Relaxed structures from a DFT study of an O vacancy in amorphous InGaZnO4 (cooled at 3 K/ps)

They can include metastable forms and reference structures, such as a clean host or a free molecule. Learned potentials proposed many of the starting structures, and made any amorphous part.

A periodic cell (Ga24In24O95Zn24), relaxed in HSE06:
167
Lattice="12.7568 0 0 0 12.7568 0 0 0 12.7568" pbc="T T T"
O 12.426 8.255 0.149
Zn 2.546 10.668 0.124
O 4.842 4.069 0.189
O 10.09 0.972 0.428
Ga 8.627 9.056 0.421
O 4.824 10.39 0.368
O 9.906 10.482 0.396
O 5.221 7.404 0.525
O 2.533 8.661 0.485
O 1.684 5.433 0.606
O 9.547 7.451 0.63
O 5.139 0.804 0.693
Zn 12.559 4.748 0.881
Ga 4.263 8.788 1.129
Zn 5.662 2.645 1.248
Ga 8.373 4.336 1.246
Zn 5.234 5.657 1.21
In 11.91 10.109 1.171
O 11.729 3.066 1.296
In 6.21 11.754 1.271
Zn 12.088 0.974 1.482
O 2.615 2.392 1.464
In 1.16 7.409 1.509
O 7.092 5.528 1.745
O 7.577 2.727 1.8
O 2.47 11.802 1.766
Zn 8.926 1.27 1.922
O 7.763 9.679 1.933
Zn 2.524 4.296 2.025
O 12.206 6.176 2.177
O 11.455 11.942 2.257
O 7.903 12.449 2.365
In 3.615 0.784 2.49
O 9.675 4.807 2.452
In 10.293 6.903 2.638
O 0.581 9.277 2.625
In 9.387 10.976 2.625
O 10.657 9.196 2.775
O 4.174 5.302 2.883
O 3.949 8.899 2.972
O 4.987 2.418 3.111
O 5.073 12.059 3.059
In 11.048 3.338 3.267
O 2.014 6.806 3.312
In 1.903 10.701 3.38
O 12.483 1.393 3.477
Ga 7.191 6.026 3.501
O 1.325 3.878 3.552
O 9.522 2.004 3.718
Ga 3.825 7.1 3.666
O 8.56 7.216 3.739
Zn 7.374 8.796 3.689
Zn 7.601 2.746 3.82
O 5.883 7.285 3.926
Ga 4.793 3.955 4.035
Zn 6.752 12.404 4.038
Ga 12.035 9.239 4.053
Zn 4.815 10.322 4.126
Ga 11.715 12.473 4.137
In 0.521 5.691 4.322
O 2.554 0.925 4.404
Ga 1.197 2.238 4.375
O 6.654 4.418 4.399
O 11.96 7.36 4.54
O 6.737 10.471 4.485
O 0.099 11.004 4.546
O 9.908 11.774 4.493
O 11.585 4.492 4.849
O 7.32 1.203 4.996
O 3.097 10.686 5.07
O 3.758 4.012 5.536
O 3.703 7.065 5.535
In 9.341 0.856 5.637
O 11.135 9.422 5.716
O 11.393 0.609 5.829
Zn 5.618 7.399 5.933
O 0.851 2.485 6.199
Zn 10.311 4.723 6.236
Ga 11.132 7.634 6.163
In 2.999 12.51 6.192
Zn 9.655 10.589 6.287
O 8.758 3.417 6.395
Zn 7.014 4.39 6.431
O 1.301 5.663 6.427
O 9.691 6.56 6.391
O 8.241 9.136 6.394
O 5.178 9.177 6.441
Ga 3.2 5.572 6.484
O 5.234 12.253 6.471
Zn 6.287 1.177 6.592
O 1.15 8.867 6.663
In 6.7 10.541 6.66
O 6.859 6.274 6.797
In 3.176 9.156 6.792
O 8.316 12.041 6.803
In 12.708 10.506 6.882
Ga 12.737 1.051 6.989
O 1.044 12.293 6.953
Zn 3.839 2.771 7.075
Ga 8.236 7.442 7.102
O 5.856 3 7.212
Zn 0.754 4.005 7.5
O 10.922 11.016 7.817
O 3.458 1.033 7.903
O 11.77 7.539 7.864
O 9.828 1.312 8.117
Ga 9.316 3.093 8.136
O 10.783 4.18 8.131
In 0.979 7.123 8.14
O 3.252 10.94 8.108
O 2.978 7.711 8.33
O 2.527 3.533 8.405
O 6.592 0.916 8.581
In 4.916 12.26 8.612
O 12.665 1.636 8.727
Ga 3.734 5.018 8.776
O 8.51 7.806 8.877
O 6.729 10.846 8.917
In 8.345 12.485 8.861
Ga 6.316 2.702 9.115
O 0.365 5.144 9.144
Zn 10.375 7.529 9.133
O 0.311 10.289 9.284
O 8.018 3.524 9.383
Ga 2.015 11.072 9.442
Ga 11.014 1.3 9.64
In 2.024 1.883 9.583
O 5.023 3.931 9.557
Ga 11.118 10.636 9.59
Zn 8.071 9.43 9.71
Ga 11.466 4.606 9.883
O 9.288 10.938 10.048
O 1.616 12.66 10.233
O 10.098 5.939 10.307
In 3.35 8.002 10.349
O 9.067 0.883 10.528
O 1.317 7.341 10.451
O 5.236 8.642 10.519
O 11.142 8.846 10.498
O 10.992 2.911 10.574
Zn 8.363 5.135 10.639
O 3.561 5.722 10.582
O 11.438 12.395 10.572
O 4.787 12.161 10.656
O 2.517 9.968 10.873
O 6.234 2.19 11.037
In 0.489 9.109 11.128
O 1.316 3.238 11.205
In 1.445 5.303 11.174
O 6.641 5.665 11.212
In 5.89 10.473 11.212
O 3.334 1.716 11.308
Zn 8.127 2.362 11.273
Ga 5.122 4.62 11.251
Ga 0.294 12.466 11.485
Ga 4.959 0.975 11.614
O 7.628 8.959 11.646
Zn 6.327 7.478 11.656
O 12.101 5.326 11.773
In 10.961 7.07 11.949
In 9.324 12.124 11.942
O 7.251 11.76 12.219
O 8.886 3.872 12.29
O 0.41 10.865 12.4
Ga 2.008 2.163 12.535
Zn 10.65 2.775 12.456
O 0.549 0.983 12.728

A periodic cell (Ga24In24O95Zn24), relaxed in r2SCAN:
167
Lattice="12.7568 0 0 0 12.7568 0 0 0 12.7568" pbc="T T T"
Zn 2.558 10.677 0.103
O 9.574 1.164 0.208
O 12.398 8.245 0.16
O 4.803 4.04 0.251
Ga 8.622 9.046 0.436
O 4.787 10.382 0.371
O 9.888 10.504 0.414
O 5.205 7.396 0.535
O 2.514 8.65 0.475
O 1.702 5.399 0.614
O 5.149 0.787 0.74
O 9.54 7.445 0.679
Zn 12.588 4.689 0.9
Ga 4.239 8.778 1.141
Zn 5.237 5.649 1.233
In 11.905 10.144 1.179
Zn 5.681 2.632 1.299
O 11.761 2.978 1.308
Ga 8.38 4.368 1.279
In 6.218 11.698 1.306
O 2.55 2.355 1.49
In 1.143 7.383 1.498
Zn 12.483 1.012 1.622
O 7.104 5.584 1.75
O 2.429 11.803 1.756
O 7.556 2.789 1.891
O 7.708 9.707 1.913
Zn 8.895 1.299 1.976
Zn 2.557 4.27 2.026
O 12.218 6.123 2.184
O 11.475 12.062 2.208
O 7.875 12.477 2.405
In 3.616 0.758 2.507
O 9.688 4.8 2.509
O 0.557 9.249 2.611
In 9.356 11.004 2.639
In 10.312 6.898 2.69
O 10.641 9.241 2.786
O 4.166 5.299 2.902
O 3.89 8.938 2.992
O 4.949 2.409 3.134
O 5.054 12.018 3.099
In 11.086 3.326 3.289
O 2.005 6.843 3.332
In 1.974 10.589 3.351
O 12.571 1.413 3.537
Ga 7.175 6.05 3.517
O 1.365 3.891 3.574
O 9.554 1.99 3.737
Ga 3.818 7.101 3.677
Zn 7.39 8.824 3.695
O 8.546 7.246 3.76
Zn 7.67 2.809 3.913
O 5.856 7.319 3.905
Ga 4.784 3.946 4.062
Ga 12.029 9.254 4.061
Zn 6.713 12.454 4.072
Ga 11.739 12.47 4.133
Zn 4.849 10.279 4.215
In 0.542 5.701 4.348
O 2.602 0.952 4.447
Ga 1.27 2.275 4.447
O 6.635 4.447 4.425
O 11.908 7.351 4.515
O 6.798 10.501 4.477
O 0.118 10.991 4.528
O 9.937 11.775 4.496
O 11.629 4.476 4.884
O 7.331 1.232 5.029
O 3.086 10.672 5.092
O 3.744 4.001 5.566
O 3.699 7.057 5.554
In 9.366 0.867 5.688
O 11.128 9.421 5.727
O 11.434 0.594 5.821
Zn 5.62 7.405 5.919
Zn 10.319 4.731 6.224
Ga 11.111 7.63 6.168
In 3.008 12.502 6.199
O 0.879 2.488 6.26
O 8.749 3.457 6.337
O 5.154 9.213 6.296
Zn 9.654 10.584 6.277
O 9.668 6.548 6.376
O 8.245 9.123 6.417
Zn 6.99 4.399 6.473
Ga 3.222 5.567 6.534
O 1.317 5.663 6.459
O 5.241 12.271 6.464
Zn 6.269 1.213 6.611
O 1.118 8.831 6.636
In 6.702 10.539 6.656
O 6.827 6.283 6.807
In 3.155 9.134 6.773
O 8.315 12.012 6.776
In 12.705 10.507 6.882
Ga 12.739 1.039 7.015
O 1.058 12.284 6.989
Zn 3.854 2.756 7.099
Ga 8.224 7.426 7.117
O 5.854 3.015 7.261
Zn 0.739 4.008 7.527
O 10.91 11.045 7.822
O 3.448 1.028 7.934
O 11.738 7.527 7.876
O 9.806 1.332 8
Ga 9.295 3.116 8.095
O 10.794 4.174 8.114
O 3.266 10.915 8.101
In 0.963 7.127 8.155
O 2.982 7.708 8.329
O 2.531 3.541 8.417
O 6.582 0.907 8.598
In 4.911 12.257 8.627
O 12.626 1.596 8.757
Ga 3.786 4.969 8.807
In 8.334 12.453 8.819
O 8.48 7.758 8.902
O 6.703 10.817 8.9
Ga 6.386 2.678 9.209
O 0.352 5.131 9.159
Zn 10.35 7.5 9.155
O 8.014 3.593 9.316
O 0.314 10.26 9.267
Ga 2.019 11.05 9.432
Ga 10.943 1.282 9.627
In 2.041 1.86 9.576
O 5.008 3.828 9.646
Ga 11.105 10.6 9.586
Zn 8.034 9.39 9.703
Ga 11.447 4.584 9.882
O 9.259 10.882 10.024
O 1.632 12.639 10.24
O 10.085 5.912 10.325
O 9.092 0.864 10.4
In 3.357 7.976 10.367
O 1.311 7.321 10.454
O 5.262 8.598 10.506
O 11.13 8.831 10.5
O 10.988 2.893 10.582
O 3.575 5.703 10.604
O 11.409 12.351 10.603
Zn 8.358 5.026 10.686
O 4.766 12.144 10.679
O 2.528 9.956 10.874
O 6.356 2.132 11.129
In 0.481 9.092 11.139
O 1.329 3.211 11.194
In 1.442 5.28 11.171
In 5.872 10.445 11.214
O 3.402 1.726 11.306
Ga 5.11 4.594 11.311
O 6.638 5.623 11.268
Ga 0.286 12.452 11.47
Ga 5.014 0.947 11.65
Zn 8.205 2.118 11.646
Zn 6.344 7.443 11.672
O 7.629 8.938 11.657
O 12.099 5.277 11.808
In 9.293 12.081 11.875
In 10.941 7.026 11.977
O 7.216 11.761 12.205
O 8.907 3.903 12.332
O 0.423 10.859 12.402
Ga 2.069 2.16 12.515
Zn 10.683 2.81 12.468
O 0.589 0.979 12.698

A periodic cell (Ga24In24O95Zn24), relaxed in HSE06:
167
Lattice="12.7568 0 0 0 12.7568 0 0 0 12.7568" pbc="T T T"
Zn 2.535 10.666 0.137
O 9.561 1.153 0.201
O 4.831 4.056 0.231
O 12.411 8.252 0.155
Ga 8.633 9.054 0.433
O 4.801 10.384 0.393
O 9.896 10.511 0.404
O 5.199 7.399 0.539
O 2.515 8.66 0.507
O 1.686 5.409 0.619
O 5.144 0.796 0.725
O 9.559 7.457 0.655
Zn 12.566 4.709 0.901
Zn 5.242 5.653 1.239
Ga 4.244 8.78 1.152
In 11.908 10.139 1.174
Zn 5.666 2.638 1.3
O 11.749 2.987 1.313
Ga 8.37 4.356 1.278
In 6.206 11.733 1.3
O 2.563 2.358 1.48
In 1.142 7.392 1.508
Zn 12.472 1.014 1.621
O 7.106 5.575 1.759
O 2.433 11.81 1.788
O 7.548 2.787 1.901
O 7.753 9.691 1.931
Zn 8.873 1.294 1.97
Zn 2.542 4.275 2.032
O 12.205 6.149 2.181
O 11.475 12.051 2.204
O 7.879 12.456 2.397
In 3.611 0.772 2.521
O 9.694 4.797 2.478
O 0.564 9.264 2.612
In 9.371 10.999 2.622
In 10.3 6.896 2.659
O 10.654 9.238 2.772
O 4.169 5.306 2.905
O 3.91 8.916 2.998
O 4.932 2.422 3.131
O 5.059 12.044 3.087
In 11.065 3.329 3.282
O 2.002 6.825 3.326
In 1.941 10.623 3.373
O 12.567 1.403 3.538
Ga 7.177 6.045 3.522
O 1.361 3.888 3.583
O 9.556 1.984 3.734
Ga 3.813 7.099 3.684
O 8.56 7.226 3.748
Zn 7.391 8.813 3.7
Zn 7.676 2.805 3.927
O 5.871 7.311 3.922
Ga 4.786 3.956 4.063
Ga 12.028 9.247 4.051
Zn 6.729 12.435 4.068
Ga 11.731 12.466 4.127
Zn 4.827 10.299 4.192
In 0.536 5.697 4.343
Ga 1.256 2.271 4.449
O 6.636 4.444 4.426
O 2.598 0.957 4.454
O 11.941 7.358 4.527
O 6.761 10.49 4.483
O 0.107 10.991 4.522
O 9.932 11.766 4.48
O 11.614 4.485 4.858
O 7.346 1.216 5.035
O 3.081 10.682 5.089
O 3.757 4.003 5.57
O 3.7 7.047 5.553
In 9.367 0.831 5.676
O 11.142 9.418 5.722
O 11.423 0.584 5.817
Zn 5.612 7.409 5.93
Zn 10.318 4.738 6.223
Ga 11.138 7.632 6.168
In 3.004 12.506 6.203
O 0.852 2.486 6.254
O 8.744 3.481 6.344
Zn 9.653 10.56 6.283
O 9.691 6.565 6.381
O 8.228 9.12 6.38
O 5.147 9.207 6.351
Zn 6.984 4.408 6.484
Ga 3.216 5.562 6.529
O 1.314 5.661 6.457
O 5.237 12.264 6.473
Zn 6.281 1.199 6.615
O 1.134 8.855 6.665
In 6.695 10.533 6.654
O 6.839 6.296 6.81
In 3.159 9.151 6.796
O 8.321 12 6.78
In 12.708 10.508 6.883
Ga 12.73 1.034 7.01
O 1.05 12.283 6.963
Zn 3.861 2.756 7.108
Ga 8.237 7.435 7.103
O 5.858 3.004 7.263
Zn 0.75 4.007 7.53
O 10.921 11.011 7.823
O 3.449 1.017 7.927
O 11.764 7.518 7.872
O 9.804 1.331 8
Ga 9.296 3.112 8.087
O 10.793 4.167 8.114
O 3.259 10.921 8.118
In 0.974 7.118 8.155
O 2.976 7.707 8.329
O 2.53 3.522 8.423
O 6.582 0.899 8.597
In 4.915 12.25 8.622
O 12.625 1.581 8.753
Ga 3.773 4.961 8.815
In 8.328 12.448 8.816
O 8.513 7.797 8.873
O 6.71 10.821 8.888
Zn 10.37 7.498 9.15
Ga 6.384 2.674 9.203
O 0.353 5.132 9.168
O 8.018 3.577 9.315
O 0.314 10.273 9.293
Ga 2.02 11.049 9.451
Ga 10.941 1.281 9.623
In 2.036 1.855 9.581
O 5.015 3.837 9.643
Ga 11.111 10.605 9.593
Zn 8.03 9.398 9.712
Ga 11.445 4.581 9.878
O 9.266 10.89 10.024
O 1.624 12.642 10.241
O 10.095 5.914 10.326
O 9.092 0.848 10.392
In 3.357 7.978 10.35
O 1.322 7.323 10.461
O 5.245 8.617 10.527
O 11.144 8.828 10.503
O 10.992 2.89 10.581
O 3.57 5.706 10.6
O 11.412 12.356 10.602
Zn 8.362 5.021 10.681
O 4.785 12.142 10.668
O 2.523 9.943 10.881
O 6.35 2.115 11.109
In 0.488 9.092 11.138
O 1.352 3.221 11.197
In 1.436 5.286 11.181
O 6.641 5.647 11.24
In 5.86 10.448 11.238
O 3.387 1.701 11.3
Ga 5.118 4.621 11.296
Ga 0.282 12.451 11.47
Ga 5.006 0.949 11.637
Zn 8.2 2.113 11.62
Zn 6.336 7.457 11.682
O 7.625 8.949 11.664
O 12.098 5.29 11.806
In 9.282 12.079 11.87
In 10.957 7.039 11.965
O 7.216 11.746 12.216
O 8.887 3.891 12.331
O 0.422 10.86 12.405
Ga 2.067 2.154 12.513
Zn 10.668 2.8 12.469
O 0.588 0.978 12.697
